Relaxed structures: Fm-3m NaF(100) on I4/mmm La2O2Te(101)

11 cells of NaF(100) on 4 of La2O2Te(101), with [013] along [1-1-1]; the film is strained by +1.0% and −1.8% in the plane and +0.4% along its normal. The learned potential PET-MAD placed the film on the substrate, for up to three pairs of terminations. DFT then relaxed up to 6 Å on each side of the interface, with the rest of the substrate held and the rest of the film rigid, and the same atoms of each slab alone.

The interface (88 F, 40 La, 88 Na, 40 O and 20 Te atoms), relaxed in r2SCAN+rVV10:
276
Lattice="2.0565 6.8511 0 -14.3955 6.8511 0 0 0 50.4" pbc="T T F"
La 0 0.404 6.945
La -10.283 7.255 6.945
La -6.17 7.255 6.945
La -2.057 7.255 6.945
O -2.057 1.404 7.082
O -12.339 8.255 7.082
O -8.226 8.255 7.082
O -4.113 8.255 7.082
Te -8.225 4.809 8.005
Te -4.112 4.809 8.005
Te 0.001 4.809 8.005
Te -10.282 11.66 8.005
O 0 1.133 9.045
O -10.282 7.984 9.045
O -6.169 7.984 9.045
O -2.056 7.984 9.045
La -2.056 2.303 9.297
La -12.339 9.154 9.297
La -8.226 9.154 9.297
La -4.113 9.154 9.297
La -10.283 6.239 10.68
La -6.17 6.239 10.68
La -2.057 6.239 10.68
La -12.339 13.09 10.68
O -12.339 7.429 10.981
O -8.226 7.429 10.981
O -4.113 7.429 10.981
O 0 7.429 10.981
Te -4.113 3.704 11.954
Te 0 3.704 11.954
Te -10.283 10.555 11.954
Te -6.169 10.555 11.954
O -10.283 6.821 12.934
O -6.169 6.821 12.934
O -2.056 6.821 12.934
O -12.339 13.672 12.934
La -2.057 1.11 13.293
La -12.339 7.961 13.293
La -8.226 7.961 13.293
La -4.113 7.961 13.293
La -10.283 5.063 14.537
La -6.169 5.063 14.537
La -2.057 5.063 14.537
La -12.339 11.914 14.537
O -12.339 6.203 14.896
O -8.226 6.203 14.896
O -4.113 6.203 14.896
O 0 6.203 14.896
Te -4.113 2.469 15.877
Te 0 2.469 15.877
Te -10.283 9.32 15.877
Te -6.169 9.32 15.877
O -10.282 5.586 16.858
O -6.17 5.586 16.858
O -2.057 5.586 16.858
O -12.339 12.437 16.858
La -12.339 6.726 17.217
La -8.226 6.726 17.217
La -4.113 6.726 17.217
La 0 6.726 17.217
La -6.169 3.829 18.461
La -2.056 3.829 18.461
La -12.339 10.68 18.461
La -8.226 10.68 18.461
O -8.226 4.969 18.82
O -4.113 4.969 18.82
O 0 4.969 18.82
O -10.283 11.82 18.82
Te 0 1.235 19.8
Te -10.282 8.086 19.8
Te -6.17 8.086 19.8
Te -2.057 8.086 19.8
O -6.177 4.36 20.785
O -2.054 4.365 20.772
O -12.34 11.219 20.77
O -8.224 11.21 20.781
La -8.228 5.525 21.106
La -4.117 5.543 21.085
La -0.002 5.547 21.091
La -10.278 12.388 21.08
La -12.352 9.481 22.449
La -2.043 2.647 22.464
La -8.232 9.47 22.492
La -4.114 9.488 22.5
O -4.096 3.786 22.686
O 0.004 3.798 22.7
O -10.298 10.627 22.682
O -6.179 10.644 22.749
Te -2.061 6.987 23.732
Te -0.018 0.142 23.752
Te -10.283 6.962 23.815
Te -6.182 6.962 23.8
O -6.147 3.509 24.719
O -2.026 3.537 24.75
O -12.334 10.312 24.713
O -8.279 10.297 24.711
La -4.093 4.562 24.813
La -10.303 11.408 24.799
La -8.236 4.502 24.901
La 0.003 4.552 24.87
Na -12.296 8.705 26.514
Na -1.145 1.257 26.836
Na -2.283 7.441 27.045
F 0.212 3.244 27.119
F -0.334 6.025 27.117
Na -8.949 9.422 27.103
F -3.718 5.427 27.212
Na -5.51 6.886 27.225
F -10.695 10.869 27.226
F -6.869 4.974 27.323
F -7.621 11.394 27.344
F -3.138 2.446 27.41
Na -1.819 4.203 27.441
F -13.532 6.907 27.369
Na -8.593 6.495 27.539
F -10.413 7.753 27.514
Na -12.681 11.9 27.502
Na -5.082 3.558 27.571
Na -11.544 5.91 27.607
F -7.239 8.176 27.583
F -4.156 8.585 27.586
Na -5.929 9.872 27.671
F -1.115 1.268 29.591
Na 0.218 3.107 29.595
F -1.679 4.358 29.641
Na -0.34 6.25 29.598
Na -3.004 2.436 29.674
F -4.883 3.737 29.745
Na -3.565 5.606 29.669
F -5.431 6.826 29.715
Na -13.594 6.979 29.658
F -2.227 7.41 29.653
F -9.072 9.452 29.728
Na -10.954 10.62 29.663
F -12.849 11.87 29.667
Na -6.737 5.033 29.763
F -11.719 5.69 29.758
F -8.596 6.295 29.765
Na -10.442 7.65 29.752
Na -7.266 8.142 29.8
Na -4.088 8.644 29.793
F -12.309 8.831 29.76
F -5.928 10.008 29.827
Na -7.805 11.276 29.757
Na -1.098 1.276 31.973
F -2.976 2.507 31.982
F 0.195 3.152 31.979
Na -4.84 3.757 32.021
Na -1.659 4.384 31.97
F -6.709 5.018 32.036
F -3.531 5.623 31.993
Na -11.757 5.665 32.019
Na -8.587 6.276 32.041
F -0.345 6.254 31.967
F -13.63 6.901 31.992
Na -5.4 6.866 32.03
F -10.439 7.54 32.03
Na -2.208 7.475 32
F -7.26 8.133 32.045
F -4.082 8.726 32.036
Na -12.323 8.781 32.014
Na -9.131 9.405 32.028
F -10.995 10.643 32.007
F -7.819 11.262 32.037
Na -12.871 11.867 31.974
Na -5.953 10.001 32.061
F -1.097 1.283 34.306
Na -2.967 2.529 34.306
Na 0.211 3.151 34.306
F -4.836 3.774 34.306
F -1.658 4.397 34.306
Na -6.706 5.02 34.306
F -11.754 5.643 34.306
Na -3.528 5.643 34.306
F -8.576 6.266 34.306
Na -0.35 6.266 34.306
Na -13.623 6.888 34.306
F -5.397 6.888 34.306
Na -10.445 7.511 34.306
F -2.219 7.511 34.306
Na -7.267 8.134 34.306
F -12.315 8.757 34.306
Na -4.089 8.757 34.306
F -9.136 9.38 34.306
F -5.958 10.002 34.306
Na -11.006 10.625 34.306
Na -7.828 11.248 34.306
F -12.875 11.871 34.306
Na -1.097 1.283 36.588
F -2.967 2.529 36.588
F 0.211 3.151 36.588
Na -4.836 3.774 36.588
Na -1.658 4.397 36.588
F -6.706 5.02 36.588
Na -11.754 5.643 36.588
F -3.528 5.643 36.588
Na -8.576 6.266 36.588
F -0.35 6.266 36.588
F -13.623 6.888 36.588
Na -5.397 6.888 36.588
F -10.445 7.511 36.588
Na -2.219 7.511 36.588
F -7.267 8.134 36.588
Na -12.315 8.757 36.588
F -4.089 8.757 36.588
Na -9.136 9.38 36.588
Na -5.958 10.002 36.588
F -11.006 10.625 36.588
F -7.828 11.248 36.588
Na -12.875 11.871 36.588
F -1.097 1.283 38.87
Na -2.967 2.529 38.87
Na 0.211 3.151 38.87
F -4.836 3.774 38.87
F -1.658 4.397 38.87
Na -6.706 5.02 38.87
F -11.754 5.643 38.87
Na -3.528 5.643 38.87
F -8.576 6.266 38.87
Na -0.35 6.266 38.87
Na -13.623 6.888 38.87
F -5.397 6.888 38.87
Na -10.445 7.511 38.87
F -2.219 7.511 38.87
Na -7.267 8.134 38.87
F -12.315 8.757 38.87
Na -4.089 8.757 38.87
F -9.136 9.38 38.87
F -5.958 10.002 38.87
Na -11.006 10.625 38.87
Na -7.828 11.248 38.87
F -12.875 11.871 38.87
Na -1.092 1.287 41.167
F -2.96 2.533 41.161
F 0.218 3.156 41.161
Na -4.831 3.778 41.167
Na -1.653 4.401 41.167
F -6.699 5.024 41.161
Na -11.748 5.646 41.167
F -3.521 5.647 41.161
Na -8.57 6.269 41.167
F -0.342 6.27 41.161
F -13.616 6.893 41.161
Na -5.392 6.892 41.167
F -10.438 7.515 41.161
Na -2.213 7.515 41.167
F -7.26 8.138 41.161
Na -12.309 8.761 41.167
F -4.082 8.761 41.161
Na -9.131 9.383 41.167
Na -5.952 10.006 41.167
F -10.999 10.629 41.161
F -7.82 11.252 41.161
Na -12.87 11.875 41.167
Na -2.966 2.527 43.445
Na 0.212 3.15 43.445
Na -6.705 5.018 43.445
Na -3.527 5.641 43.445
Na -0.349 6.264 43.445
Na -13.622 6.886 43.445
Na -10.444 7.509 43.445
Na -7.266 8.132 43.445
Na -4.088 8.755 43.445
Na -11.005 10.623 43.445
Na -7.827 11.246 43.445
F -1.095 1.282 43.481
F -4.834 3.774 43.481
F -1.656 4.396 43.481
F -11.751 5.642 43.481
F -8.573 6.265 43.481
F -5.395 6.888 43.481
F -2.217 7.511 43.481
F -12.312 8.756 43.481
F -9.134 9.379 43.481
F -5.956 10.002 43.481
F -12.873 11.87 43.481

The strained slab of Fm-3m NaF(100) alone (88 F and 88 Na atoms), relaxed in r2SCAN+rVV10:
176
Lattice="2.0565 6.8511 0 -14.3955 6.8511 0 0 0 30.24" pbc="T T F"
Na -1.098 1.286 7.113
F -2.967 2.532 7.095
F 0.211 3.155 7.096
Na -4.837 3.778 7.112
Na -1.658 4.4 7.112
F -6.706 5.024 7.095
Na -11.755 5.646 7.113
F -3.528 5.646 7.096
Na -8.576 6.269 7.112
F -0.35 6.269 7.097
F -13.624 6.892 7.096
Na -5.397 6.892 7.112
F -10.445 7.514 7.096
Na -2.219 7.514 7.113
F -7.267 8.137 7.096
Na -12.315 8.76 7.111
F -4.089 8.761 7.096
Na -9.137 9.382 7.113
Na -5.959 10.006 7.112
F -11.006 10.629 7.096
F -7.828 11.251 7.096
Na -12.876 11.874 7.113
F -1.099 1.287 9.401
Na -2.968 2.532 9.396
Na 0.21 3.155 9.397
F -4.837 3.778 9.4
F -1.659 4.401 9.4
Na -6.707 5.024 9.394
F -11.755 5.646 9.401
Na -3.529 5.646 9.397
F -8.576 6.27 9.4
Na -0.351 6.269 9.398
Na -13.626 6.892 9.398
F -5.398 6.893 9.4
Na -10.447 7.514 9.396
F -2.22 7.515 9.4
Na -7.268 8.138 9.397
F -12.316 8.761 9.4
Na -4.09 8.761 9.396
F -9.138 9.384 9.401
F -5.959 10.007 9.4
Na -11.008 10.629 9.396
Na -7.829 11.252 9.397
F -12.876 11.875 9.401
Na -1.1 1.287 11.694
F -2.969 2.533 11.694
F 0.21 3.156 11.694
Na -4.838 3.779 11.694
Na -1.66 4.401 11.694
F -6.707 5.024 11.693
Na -11.756 5.647 11.694
F -3.529 5.647 11.694
Na -8.578 6.27 11.693
F -0.351 6.27 11.694
F -13.625 6.893 11.694
Na -5.4 6.892 11.693
F -10.447 7.516 11.694
Na -2.221 7.516 11.694
F -7.269 8.139 11.693
Na -12.317 8.761 11.694
F -4.09 8.761 11.693
Na -9.139 9.384 11.695
Na -5.96 10.007 11.693
F -11.008 10.63 11.694
F -7.83 11.253 11.694
Na -12.876 11.874 11.695
F -1.1 1.289 13.987
Na -2.969 2.534 13.987
Na 0.209 3.157 13.987
F -4.839 3.78 13.987
F -1.661 4.403 13.987
Na -6.709 5.026 13.987
F -11.756 5.649 13.987
Na -3.53 5.649 13.987
F -8.578 6.271 13.987
Na -0.352 6.271 13.987
Na -13.626 6.894 13.987
F -5.4 6.894 13.987
Na -10.448 7.517 13.987
F -2.222 7.517 13.987
Na -7.269 8.14 13.987
F -12.317 8.763 13.987
Na -4.091 8.763 13.987
F -9.139 9.386 13.987
F -5.961 10.008 13.987
Na -11.009 10.631 13.987
Na -7.83 11.254 13.987
F -12.878 11.877 13.987
Na -1.1 1.289 16.269
F -2.969 2.534 16.269
F 0.209 3.157 16.269
Na -4.839 3.78 16.269
Na -1.661 4.403 16.269
F -6.709 5.026 16.269
Na -11.756 5.649 16.269
F -3.53 5.649 16.269
Na -8.578 6.271 16.269
F -0.352 6.271 16.269
F -13.626 6.894 16.269
Na -5.4 6.894 16.269
F -10.448 7.517 16.269
Na -2.222 7.517 16.269
F -7.269 8.14 16.269
Na -12.317 8.763 16.269
F -4.091 8.763 16.269
Na -9.139 9.386 16.269
Na -5.961 10.008 16.269
F -11.009 10.631 16.269
F -7.83 11.254 16.269
Na -12.878 11.877 16.269
F -1.1 1.289 18.551
Na -2.969 2.534 18.551
Na 0.209 3.157 18.551
F -4.839 3.78 18.551
F -1.661 4.403 18.551
Na -6.709 5.026 18.551
F -11.756 5.649 18.551
Na -3.53 5.649 18.551
F -8.578 6.271 18.551
Na -0.352 6.271 18.551
Na -13.626 6.894 18.551
F -5.4 6.894 18.551
Na -10.448 7.517 18.551
F -2.222 7.517 18.551
Na -7.269 8.14 18.551
F -12.317 8.763 18.551
Na -4.091 8.763 18.551
F -9.139 9.386 18.551
F -5.961 10.008 18.551
Na -11.009 10.631 18.551
Na -7.83 11.254 18.551
F -12.878 11.877 18.551
Na -1.094 1.292 20.848
F -2.962 2.538 20.842
F 0.216 3.161 20.842
Na -4.833 3.784 20.848
Na -1.655 4.407 20.848
F -6.701 5.03 20.842
Na -11.751 5.652 20.848
F -3.523 5.653 20.842
Na -8.572 6.275 20.848
F -0.345 6.276 20.842
F -13.619 6.898 20.842
Na -5.394 6.898 20.848
F -10.441 7.521 20.842
Na -2.216 7.521 20.848
F -7.262 8.144 20.842
Na -12.312 8.766 20.848
F -4.084 8.767 20.842
Na -9.133 9.389 20.848
Na -5.955 10.012 20.848
F -11.001 10.635 20.842
F -7.823 11.258 20.842
Na -12.872 11.88 20.848
Na -2.969 2.533 23.125
Na 0.21 3.155 23.125
Na -6.708 5.024 23.125
Na -3.529 5.647 23.125
Na -0.351 6.269 23.125
Na -13.625 6.892 23.125
Na -10.447 7.515 23.125
Na -7.268 8.138 23.125
Na -4.09 8.761 23.125
Na -11.007 10.629 23.125
Na -7.829 11.252 23.125
F -1.097 1.288 23.162
F -4.837 3.78 23.162
F -1.658 4.402 23.162
F -11.754 5.648 23.162
F -8.576 6.271 23.162
F -5.397 6.894 23.162
F -2.219 7.517 23.162
F -12.315 8.762 23.162
F -9.137 9.385 23.162
F -5.958 10.008 23.162
F -12.876 11.876 23.162
